Relaxed crystal structures

Bi16RhGe16Te47 (P1), relaxed in r2SCAN+rVV10:
{"group": "P1", "cell": {"a": 14.584, "b": 14.719, "c": 14.299, "alpha": 90.75, "beta": 89.21, "gamma": 119.79}, "sites": [["Bi", "1a", 0.1667, 0.3333, 0], ["Bi", "1a", 0.3073, 0.1475, 0.0368], ["Bi", "1a", 0.1724, 0.3356, 0.4982], ["Bi", "1a", 0.334, 0.1642, 0.4939], ["Bi", "1a", 0.1664, 0.8654, 0.041], ["Bi", "1a", 0.3271, 0.6694, -0.0005], ["Bi", "1a", 0.1676, 0.8299, 0.5016], ["Bi", "1a", 0.3396, 0.6689, 0.5026], ["Bi", "1a", 0.6587, 0.3332, 0.001], ["Bi", "1a", 0.8336, 0.1673, 0.0022], ["Bi", "1a", 0.6676, 0.3309, 0.5038], ["Bi", "1a", 0.8371, 0.1642, 0.5006], ["Bi", "1a", 0.6695, 0.8357, 0.0048], ["Bi", "1a", 0.838, 0.6711, 0.0027], ["Bi", "1a", 0.6728, 0.8339, 0.5022], ["Bi", "1a", 0.8361, 0.6626, 0.4993], ["Ge", "1a", 0.0224, 0.0059, 0.0949], ["Ge", "1a", 0.0067, -0.0048, 0.4051], ["Ge", "1a", 0.0072, 0.0018, 0.5753], ["Ge", "1a", 0.0042, 0.0014, 0.9253], ["Ge", "1a", -0.0023, 0.5006, 0.0855], ["Ge", "1a", 0.0022, 0.4953, 0.4158], ["Ge", "1a", -0.0005, 0.4947, 0.5845], ["Ge", "1a", 0.0007, 0.5008, 0.9162], ["Ge", "1a", 0.4993, 0.0015, 0.0933], ["Ge", "1a", 0.5026, -0.0023, 0.4174], ["Ge", "1a", 0.4994, -0.0011, 0.5862], ["Ge", "1a", 0.4955, 0.0005, 0.9241], ["Ge", "1a", 0.5002, 0.5054, 0.0868], ["Ge", "1a", 0.5051, 0.5009, 0.4185], ["Ge", "1a", 0.5032, 0.5012, 0.5872], ["Ge", "1a", 0.5012, 0.501, 0.9177], ["Rh", "1a", 0.1692, 0.0128, 0.1654], ["Te", "1a", 0.3328, -0.0038, 0.3607], ["Te", "1a", -0.0003, 0.1688, 0.138], ["Te", "1a", 0.004, 0.3286, 0.3585], ["Te", "1a", 0.3305, 0.3426, 0.1482], ["Te", "1a", 0.1739, 0.1398, 0.3216], ["Te", "1a", 0.1717, 0.0006, 0.6386], ["Te", "1a", 0.3244, -0.0012, 0.8783], ["Te", "1a", 0.0037, 0.1656, 0.6386], ["Te", "1a", -0.001, 0.3302, 0.862], ["Te", "1a", 0.3354, 0.3337, 0.6415], ["Te", "1a", 0.1739, 0.1656, 0.8671], ["Te", "1a", 0.1665, 0.5019, 0.1402], ["Te", "1a", 0.3378, 0.5029, 0.3619], ["Te", "1a", -0.0071, 0.6641, 0.1498], ["Te", "1a", 0.0052, 0.8252, 0.3535], ["Te", "1a", 0.3318, 0.8347, 0.151], ["Te", "1a", 0.1704, 0.6631, 0.3613], ["Te", "1a", 0.1681, 0.4893, 0.6369], ["Te", "1a", 0.3347, 0.5055, 0.8624], ["Te", "1a", 0.002, 0.663, 0.6431], ["Te", "1a", 0.0118, 0.8366, 0.8705], ["Te", "1a", 0.3323, 0.8322, 0.6452], ["Te", "1a", 0.1644, 0.6693, 0.8625], ["Te", "1a", 0.6691, 0.0023, 0.1457], ["Te", "1a", 0.8364, -0.0024, 0.3583], ["Te", "1a", 0.4976, 0.1684, 0.1518], ["Te", "1a", 0.5059, 0.3337, 0.3599], ["Te", "1a", 0.8301, 0.3333, 0.1412], ["Te", "1a", 0.67, 0.1654, 0.3619], ["Te", "1a", 0.6691, 0.0016, 0.6424], ["Te", "1a", 0.8364, -0.0004, 0.865], ["Te", "1a", 0.4923, 0.1649, 0.6404], ["Te", "1a", 0.49, 0.3278, 0.8682], ["Te", "1a", 0.8323, 0.3282, 0.6428], ["Te", "1a", 0.662, 0.1656, 0.8632], ["Te", "1a", 0.6672, 0.5033, 0.1419], ["Te", "1a", 0.8318, 0.4923, 0.3618], ["Te", "1a", 0.499, 0.6723, 0.1428], ["Te", "1a", 0.5036, 0.83, 0.362], ["Te", "1a", 0.8415, 0.8393, 0.1413], ["Te", "1a", 0.6731, 0.6674, 0.3608], ["Te", "1a", 0.6723, 0.5025, 0.6426], ["Te", "1a", 0.8286, 0.4958, 0.863], ["Te", "1a", 0.5049, 0.6705, 0.6432], ["Te", "1a", 0.5022, 0.8362, 0.8658], ["Te", "1a", 0.8411, 0.8357, 0.6371], ["Te", "1a", 0.6707, 0.6698, 0.8632]]}
